Relaxed structures: amorphous Al59Y28Zr13 oxide

A learned potential made each cell by melting and quenching, and DFT then relaxed it at 0 K.

A cell of the glass, with its volume free (Al23O61Y11Zr5), relaxed in r2SCAN+rVV10:
100
Lattice="10.7228 0 0 0 10.7228 0 0 0 10.7228" pbc="T T T"
Al 2.949 10.043 0.135
O 4.715 10.401 0.07
Al 6.44 9.462 0.259
Y 0.17 1.411 0.375
Y 7.151 4.319 0.406
O 0.454 8.275 0.439
O 8.258 9.098 0.385
O 3.686 2.576 0.456
O 9.489 3.859 0.463
Zr 5.348 1.512 1.046
Y 9.308 7.231 1.008
O 1.995 4.604 1.415
O 5.749 8.239 1.701
O 0.025 10.492 1.729
O 6.587 10.701 1.832
O 2.557 9.799 1.853
Al 2.792 3.001 2.016
O 7.192 5.972 1.96
O 4.092 6.225 1.961
Al 0.91 8.924 2.04
O 1.205 2.299 2.183
O 6.329 3.009 2.257
O 9.055 1.882 2.502
Y 10.367 3.777 2.535
Al 5.655 6.599 2.585
Al 2.538 5.749 2.727
O 9.546 5.824 2.733
O 3.954 1.535 2.758
O 1.613 7.352 2.842
O 10.088 8.427 3.014
Al 6.033 9.471 2.987
Y 9.007 10.386 2.976
Al 3.179 10.712 3.219
Al 7.685 2.516 3.309
O 3.344 4.067 3.432
Al 7.893 5.647 3.617
O 1.155 5.101 3.722
O 7.398 9.046 3.915
O 4.535 9.691 3.878
O 8.256 3.962 4.131
O 6.068 5.803 4.141
Zr 10.691 6.776 4.173
Y 5.049 3.16 4.308
O 6.779 1.634 4.525
O 2.121 0.005 4.563
O 8.54 6.556 4.974
O 3.747 7.033 5.067
O 9.1 0.175 5.216
Al 4.183 8.703 5.343
Y 1.833 3.939 5.43
O 10.627 5.184 5.717
O 3.566 2.279 5.812
Al 7.51 1.016 5.99
O 0.792 2.123 5.994
Y 7.953 8.469 6.008
O 10.679 7.785 6.06
Zr 5.28 6.244 6.175
O 5.724 8.298 6.167
Al 10.175 1.056 6.315
O 5.173 4.168 6.294
Zr 2.378 0.62 6.4
Y 8.647 4.672 6.565
O 3.556 9.697 6.639
O 8.766 2.052 6.869
O 7.074 10.322 6.87
O 2.079 5.351 7.076
Al 0.518 6.239 7.122
O 0.518 10.546 7.12
Al 4.588 2.675 7.31
O 7.188 6.347 7.334
O 6.195 1.879 7.366
Al 0.045 8.883 7.463
O 4.485 6.488 8.006
O 10.049 5.358 8.058
Y 5.309 10.001 8.059
O 3.676 1.193 8.169
O 9.162 8.975 8.164
Al 3.296 5.273 8.313
O 0.944 7.627 8.283
O 3.714 3.597 8.565
Zr 7.689 1.887 8.819
O 8.188 3.824 8.916
Al 6.803 6.59 9.059
O 9.348 0.816 9.548
Al 2.871 2.199 9.554
O 6.069 8.203 9.59
Al 8.633 9.908 9.551
O 6.965 10.614 9.552
Al 9.503 4.944 9.654
O 1.326 3.131 9.791
O 2.568 5.89 9.818
O 5.772 5.513 10.047
O 8.261 6.207 10.049
Al 1.361 7.393 9.955
O 2.832 8.486 10.085
O 2.055 0.658 10.204
O 6.414 2.384 10.347
O 0.166 5.895 10.438
Al 1.448 4.691 10.527
Y 4.38 7.051 10.627

A cell of the glass, with its volume free (Al23O61Y11Zr5), relaxed in r2SCAN+rVV10:
100
Lattice="10.4602 0 0 0 10.4602 0 0 0 10.4602" pbc="T T T"
Y 3.402 6.922 0.241
O 5.849 1.53 0.39
O 4.544 4.761 0.37
O 8.899 6.133 0.533
O 9.344 3.42 0.615
O 8.098 0.469 0.82
O 10.286 8.955 0.768
Al 8.13 4.626 0.889
Zr 0.5 4.91 0.887
O 1.835 10.423 1.008
O 3.493 2.679 1.177
Y 6.926 7.457 1.307
Zr 5.526 3.347 1.427
Y 10.139 1.406 1.619
Al 6.577 0.488 1.791
O 2.317 5.193 1.933
O 5.497 9.516 1.862
O 2.65 8.024 2.026
Al 1.129 9.063 2.092
O 7.037 4.854 2.238
O 4.936 6.924 2.304
O 1.024 2.902 2.381
Al 2.733 3.412 2.727
Al 4.25 8.541 2.825
O 5.998 1.826 2.899
O 10.251 5.236 2.899
O 4.487 4.031 3.203
O 7.956 7.578 3.167
O 0.247 10.344 3.163
O 9.058 2.554 3.266
O 0.51 7.864 3.349
O 7.588 0.117 3.538
Al 4.909 5.702 3.583
Al 0.061 3.643 3.735
Zr 1.728 6.342 3.709
O 3.24 9.501 3.928
O 3.108 2.06 4.032
Y 8.315 5.625 4.072
Al 7.716 1.898 4.164
Y 9.234 8.901 4.177
O 1.82 4.22 4.291
Al 4.898 2.102 4.44
O 5.434 8.387 4.59
O 3.614 6.363 4.651
Al 6.487 9.8 4.692
Y 1.636 0.379 4.79
O 6.211 5.786 4.78
O 6.502 2.991 4.931
O 5.206 0.433 5.171
O 9.702 4.14 5.212
Al 4.098 9.407 5.483
Al 2.486 3.193 5.612
O 9.126 7.086 5.717
O 8.481 1.638 5.844
O 1.32 6.728 5.762
Al 5.559 6.998 5.966
O 7.575 9.444 5.963
O 1.273 2.011 6.113
O 4.258 2.807 6.111
O 10.19 9.772 6.18
Al 6.017 4.01 6.28
O 2.711 9.923 6.415
Al 8.924 3.29 6.478
Al 8.639 0.113 6.75
O 7.723 4.676 6.756
O 4.914 5.389 6.806
O 4.484 8.191 6.887
O 2.106 4.247 7.007
Zr 2.877 6.034 7.005
Al 8.319 6.329 7.09
Zr 0.264 7.946 7.069
O 6.772 7.085 7.355
Al 4.706 1.963 7.69
O 6.156 2.975 7.839
O 2.091 7.781 7.986
O 4.78 0.259 8.135
O 9.47 2.878 8.054
Al 3.151 9.357 8.052
Y 1.125 2.306 8.304
O 9.549 6.665 8.282
O 8.001 0.131 8.42
Y 6.109 8.836 8.614
O 2.082 0.19 8.843
O 3.571 2.519 8.938
Y 5.668 5.256 8.932
O 10.28 8.972 8.891
O 3.355 5.463 8.954
Y 7.922 2.193 9.451
O 3.904 8.919 9.666
O 10.163 0.891 9.865
Al 8.889 9.936 9.926
O 1.442 3.698 10.031
O 5.668 7.084 9.973
Al 9.783 7.438 10.013
O 7.975 8.428 10.023
Al 0.905 9.989 9.974
Al 3.188 3.858 10.055
O 6.921 3.988 10.271
Y 3.761 0.633 10.429
O 0.936 6.63 10.451

A cell of the glass, with its volume free (Al23O61Y11Zr5), relaxed in r2SCAN+rVV10:
100
Lattice="10.8504 0 0 0 10.8504 0 0 0 10.8504" pbc="T T T"
O 6.838 3.873 0.038
O 6.346 7.03 0.149
Al 8.233 10.101 0.379
O 7.537 0.823 0.827
O 9.502 2.853 0.774
O 10.694 7.436 0.761
Al 4.77 7.748 0.806
O 0.332 4.907 0.908
Al 0.186 9.165 0.852
Al 0.343 3.168 0.997
O 3.747 2.962 1.105
O 3.648 6.307 1.062
O 3.687 9.091 1.501
Al 7.316 4.431 1.64
O 8.353 5.864 1.6
O 8.02 8.956 1.637
Al 8.606 1.824 1.835
Al 10.137 6.082 1.759
Al 7.281 7.358 1.899
O 5.68 4.792 2.129
O 0.704 9.561 2.413
Y 5.631 1.943 2.456
O 0.987 2.613 2.548
O 5.564 7.622 2.46
Al 2.744 2.903 2.61
O 7.579 3.003 2.62
O 6.009 10.807 3.056
O 9.436 1.02 3.154
Zr 4.288 5.836 3.167
O 3.584 1.542 3.32
O 10.593 5.938 3.387
O 3.037 4.383 3.464
Y 4.39 9.379 3.485
O 7.868 7.474 3.676
Al 0.046 1.817 3.831
Y 7.923 9.941 3.779
O 3.205 7.426 3.878
Al 0.456 9.764 4.078
O 1.003 0.532 4.515
O 5.66 2.323 4.839
Al 10.545 5.096 4.842
O 9.753 9.314 4.773
O 10.607 3.264 4.917
Al 4.092 1.519 4.993
O 5.429 5.861 4.98
O 6.069 8.855 5.071
Al 2.182 7.291 5.243
Zr 7.042 7.133 5.361
O 1.369 8.843 5.367
O 4.16 10.625 5.426
O 9.065 5.703 5.752
O 0.926 6.087 5.792
O 7.256 0.254 5.878
O 2.939 2.045 6.148
Al 5.736 10.201 6.18
Y 10.201 7.91 6.337
Zr 6.88 2.142 6.496
Y 1.832 0.179 6.596
Al 10.469 2.712 6.645
Al 5.119 5.3 6.644
O 3.237 6.89 6.602
O 6.582 4.293 6.821
O 10.667 1.014 6.86
O 8.786 3.16 6.929
O 8.119 7.914 6.926
Al 8.265 4.834 7.044
O 3.787 4.309 7.183
O 5.199 1.443 7.403
O 0.763 3.78 7.425
O 5.781 6.724 7.549
Al 3.755 2.555 7.713
Zr 2.05 5.414 7.689
O 5.535 9.532 7.781
O 2.61 9.358 8.003
O 10.656 9.369 7.965
Zr 4.147 7.981 8.139
Y 9.492 0.264 8.623
O 7.557 1.538 8.588
O 2.379 1.741 8.592
O 0.99 7.005 8.598
O 8.411 5.441 8.672
Al 1.173 8.737 8.789
Y 7.384 7.47 8.983
O 10.271 2.269 9.105
Al 1.065 2.884 9.067
O 3.547 6.328 9.193
Y 5.856 0.303 9.302
O 4.422 2.928 9.421
O 1.844 4.478 9.517
Y 8.459 3.345 9.597
O 7.601 9.689 9.636
O 4.48 8.7 10.076
Al 3.182 2.071 10.42
O 1.596 9.122 10.489
O 3.92 0.475 10.582
Y 4.812 4.7 10.7
Y 1.691 6.313 10.745
O 1.443 2.325 10.801
Al 3.247 9.755 10.838
O 9.944 10.257 10.827

A cell of the glass, with its volume free (Al23O61Y11Zr5), relaxed in r2SCAN+rVV10:
100
Lattice="10.7308 0 0 0 10.7308 0 0 0 10.7308" pbc="T T T"
O 3.495 1.488 0.024
O 3.269 3.895 0.076
Y 3.684 7.61 0.07
O 8.173 2.31 0.28
O 10.58 4.405 0.337
O 6.36 8.047 0.299
Al 3.637 10.505 0.359
O 7.916 5.197 0.548
Al 0.746 10.672 0.707
Al 7.282 0.911 0.815
O 10.453 9.171 0.923
Al 7.112 3.69 0.987
Al 7.526 6.858 1.022
O 0.573 1.755 1.056
Al 4.265 2.721 1.128
O 5.7 1.51 1.335
Y 1.402 5.394 1.484
O 5.443 4.012 1.725
O 3.439 6.28 1.698
O 4.124 9.45 1.72
Al 9.928 8.122 2.219
O 8.234 7.876 2.281
O 1.742 10.585 2.32
O 7.797 0.221 2.381
Al 4.793 5.509 2.381
O 6.233 6.475 2.459
O 7.782 3.222 2.693
Y 6.149 8.843 2.719
O 3.45 2.752 2.756
O 0.314 6.892 2.786
Y 1.408 1.896 3.078
O 0.346 4.023 3.396
Y 6.126 1.682 3.53
Zr 3.103 10.001 3.793
O 10.006 8.902 3.881
O 5.095 10.568 4.041
Zr 9.004 0.058 4.095
Zr 9.144 3.385 4.122
O 4.247 5.219 4.055
O 10.35 1.52 4.291
Al 3.748 3.565 4.324
Al 0.593 7.548 4.485
O 5.161 7.915 4.526
O 2.089 8.449 4.514
O 7.411 9.43 4.492
O 2.385 0.783 4.815
Y 6.337 5.942 4.834
O 7.935 1.715 5.007
Al 0.963 4.44 5.04
O 8.264 4.904 4.997
O 5.116 2.826 5.056
O 1.342 6.086 5.229
O 2.311 3.374 5.301
Al 8.738 8.437 5.281
Y 3.329 7.064 5.827
O 10.409 3.775 6.036
O 7.569 7.368 5.983
O 10.214 7.693 6.095
Zr 5.916 9.149 6.091
O 9.14 10.021 6.07
O 3.976 9.265 6.458
O 5.123 6.139 6.634
Y 1.047 1.696 6.67
O 6.341 0.315 6.827
Al 7.696 1.468 6.773
Y 9.206 5.61 6.932
Y 4.759 1.956 6.996
O 0.833 10.357 7.053
Al 10.274 9.204 7.291
O 6.797 2.848 7.414
O 2.95 1.145 7.949
O 8.995 1.335 7.925
O 2.615 7.304 7.904
Al 5.893 6.593 8.12
O 6.198 8.346 8.122
O 7.318 5.573 8.181
Y 2.571 9.661 8.177
O 3.919 3.467 8.373
O 10.505 5.921 8.643
O 8.965 9.2 8.627
Al 7.272 3.874 8.734
Al 1.222 6.857 8.847
O 0.503 8.481 8.77
O 1.058 2.594 8.897
Al 8.738 0.123 9.121
O 8.99 3.941 9.067
Al 2.778 2.415 9.332
O 4.827 6.168 9.496
Al 4.524 4.463 9.678
Al 6.207 9.175 9.681
O 4.508 9.647 9.773
O 6.1 3.684 10.038
Al 9.969 8.561 10.02
O 10.124 0.378 10.143
Al 9.431 5.404 10.115
O 7.235 10.604 10.089
Zr 10.222 2.55 10.184
O 2.078 9.977 10.446
O 1.701 6.725 10.519
O 9.162 7.131 10.636

A cell of the glass, with its volume free (Al23O61Y11Zr5), relaxed in r2SCAN+rVV10:
100
Lattice="10.6911 0 0 0 10.6911 0 0 0 10.6911" pbc="T T T"
O 1.39 1.155 0.142
O 1.264 6.476 0.125
Al 5.441 4.713 0.225
Zr 10.3 5.163 0.154
Y 5.36 1.445 0.283
O 9.303 2.373 0.507
Al 7.897 6.834 0.822
Al 0.522 2.526 0.859
O 6.434 3.304 0.851
O 3.891 5.792 0.951
O 0.017 9.202 1.019
O 6.338 6.031 1.109
O 5.373 8.724 1.155
O 8.653 5.062 1.348
Al 8.068 3.394 1.441
Y 2.167 10.185 1.448
Al 4.993 7.041 1.552
O 0.61 4.268 1.741
O 3.769 0.995 1.789
O 8.006 8.07 2.137
Al 9.413 9.131 2.17
Y 2.083 5.877 2.339
O 6.296 0.61 2.442
O 2.169 8.011 2.43
O 0.536 1.985 2.534
O 9.145 0.083 2.802
O 8.29 2.753 3.038
Al 4.698 0.952 3.251
Al 7.774 1.12 3.272
O 5.031 7.199 3.298
Y 6.173 9.086 3.337
Al 0.012 0.714 3.534
O 1.3 10.224 3.58
Al 1.101 8.437 3.746
O 10.056 8.48 3.67
Y 10.28 3.828 3.768
O 0.203 6.062 3.884
O 4.449 10.194 4.218
O 3.04 5.398 4.292
O 5.05 2.213 4.4
O 8.375 5.027 4.479
Zr 9 6.978 4.594
Al 4.485 6.304 4.669
O 7.344 0.675 4.902
O 10.248 1.582 4.968
O 7.396 8.327 5.006
O 1.195 3.878 5.346
O 5.505 5.01 5.322
O 1.693 8.167 5.339
O 2.285 1.545 5.358
Y 3.489 3.401 5.5
Al 7.135 4.441 5.548
Y 2.661 10.126 5.617
Al 5.923 1.448 5.803
Y 1.255 6.112 5.956
Al 0.843 2.273 6.123
O 4.256 7.169 6.157
O 9.755 6.867 6.347
O 7.084 2.822 6.358
Y 8.789 1.223 6.601
Al 7.123 9.142 6.577
O 6.077 10.579 6.886
O 4.519 1.822 6.951
O 10.025 3.023 6.987
O 7.38 5.27 7.102
O 0.722 10.642 7.094
O 8.701 9.69 7.163
Zr 5.37 6.223 7.509
O 3.96 4.408 7.624
O 6.69 7.765 7.554
O 3.299 9.961 7.747
O 1.57 2.446 7.862
O 1.116 5.294 7.992
Al 10.242 9.662 7.974
Al 4.777 0.335 8.067
Al 0.23 3.786 8.303
Zr 7.451 3.637 8.437
Y 8.664 6.908 8.382
Al 4.301 2.889 8.558
O 8.404 1.881 8.671
O 10.61 8.148 8.698
Zr 1.696 0.704 8.891
O 3.982 7.101 8.906
O 5.954 2.318 8.952
O 9.265 4.691 9.058
Al 3.619 8.802 9.091
O 10.22 0.128 9.331
O 3.7 1.276 9.276
O 6.204 5.074 9.309
O 5.121 9.811 9.45
Y 2.73 5.328 9.513
O 0.79 3.631 10.035
Al 8.842 0.966 10.079
O 7.356 7.819 10.08
O 2.168 9.158 10.073
O 4.087 3.682 10.21
Al 0.473 8.082 10.396
Al 6.461 9.226 10.472
O 7.405 0.056 10.635
O 9.538 7.017 10.688

A cell of the glass, with its volume free (Al23O61Y11Zr5), relaxed in r2SCAN+rVV10:
100
Lattice="10.6453 0 0 0 10.6453 0 0 0 10.6453" pbc="T T T"
O 4.792 9.602 0.015
Y 0.362 8.024 0.154
Al 8.078 10.341 0.178
Zr 4.225 2.763 0.443
O 9.287 6.565 0.45
O 8.987 1.115 0.633
O 4.681 6.694 0.576
Zr 1.169 0.597 0.911
O 7.113 4.93 1.072
O 1.912 6.55 1.129
O 3.028 1.228 1.223
O 9.514 3.543 1.347
Al 8.834 5.198 1.375
O 5.702 1.757 1.549
O 7.201 9.941 1.648
O 0.614 9.478 1.88
Y 4.844 10.363 2.145
O 4.116 3.958 2.151
Y 7.687 2.194 2.493
Y 5.439 5.605 2.455
Al 10.6 3.286 2.781
Al 1.863 5.927 2.771
O 0.78 1.682 2.895
O 1.311 4.308 2.977
O 9.089 5.614 3.027
O 3.288 8.606 3.043
Al 1.549 8.723 3.128
Al 7.976 9.781 3.194
O 9.08 0.408 3.498
O 0.702 7.197 3.492
Y 3.17 2.752 3.707
O 3.711 0.636 3.762
O 6.735 4.402 3.877
O 5.678 7.237 3.935
O 8.513 8.246 3.88
O 9.305 3.168 3.978
O 3.175 6.119 3.992
Al 9.683 6.926 4.04
Al 0.071 0.524 4.059
O 6.463 9.755 4.123
O 1.258 9.896 4.405
Al 8.419 4.67 4.515
Al 4.041 7.717 4.459
O 7.113 1.954 4.677
Al 6.918 8.118 4.776
Al 2.816 10.49 5.039
O 4.714 2.491 5.294
Al 6.199 3.491 5.419
O 9.054 6.085 5.422
O 4.027 9.307 5.48
O 2.338 3.673 5.576
O 0.055 1.225 5.666
Y 5.742 0.488 5.771
Zr 8.807 2.017 6.034
O 7.865 3.931 6.156
Zr 2.6 5.594 6.177
O 4.028 7.094 6.236
O 2.51 1.056 6.253
Al 1.204 2.534 6.334
O 7.866 0.189 6.447
O 10.394 3.499 6.472
O 5.232 4.636 6.462
O 6.957 7.906 6.483
O 0.891 6.463 6.573
Al 3.836 8.63 7.261
O 6.21 2.105 7.421
O 2.138 8.941 7.416
O 10.344 9.352 7.377
Y 4.071 2.969 7.519
Y 9.485 5.139 7.469
Y 5.857 6.332 7.554
Al 0.663 7.835 7.703
Y 8.254 9.248 7.813
O 4.944 9.947 7.762
Y 1.125 0.16 7.996
O 1.746 2.501 8.046
O 3.008 5.034 8.041
O 9.104 1.716 8.271
O 9.578 7.205 8.382
Al 7.384 1.753 8.644
O 4.244 7.471 8.754
O 7.587 5.54 8.919
O 1.487 7.078 9.21
Al 5.155 0.044 9.314
O 4.329 1.572 9.392
Al 1.182 3.393 9.433
O 10.228 4.104 9.373
O 6.793 7.879 9.42
O 6.974 0.207 9.452
Al 8.376 7.121 9.702
O 5.084 4.232 9.765
O 7.621 2.933 9.945
Al 6.788 4.452 10.044
Zr 3.01 5.99 9.986
O 1.294 9.989 10.034
O 8.986 9.014 10.142
Al 9.437 2.59 10.2
Al 5.216 7.978 10.161
O 0.534 2.007 10.329
O 2.498 3.991 10.431
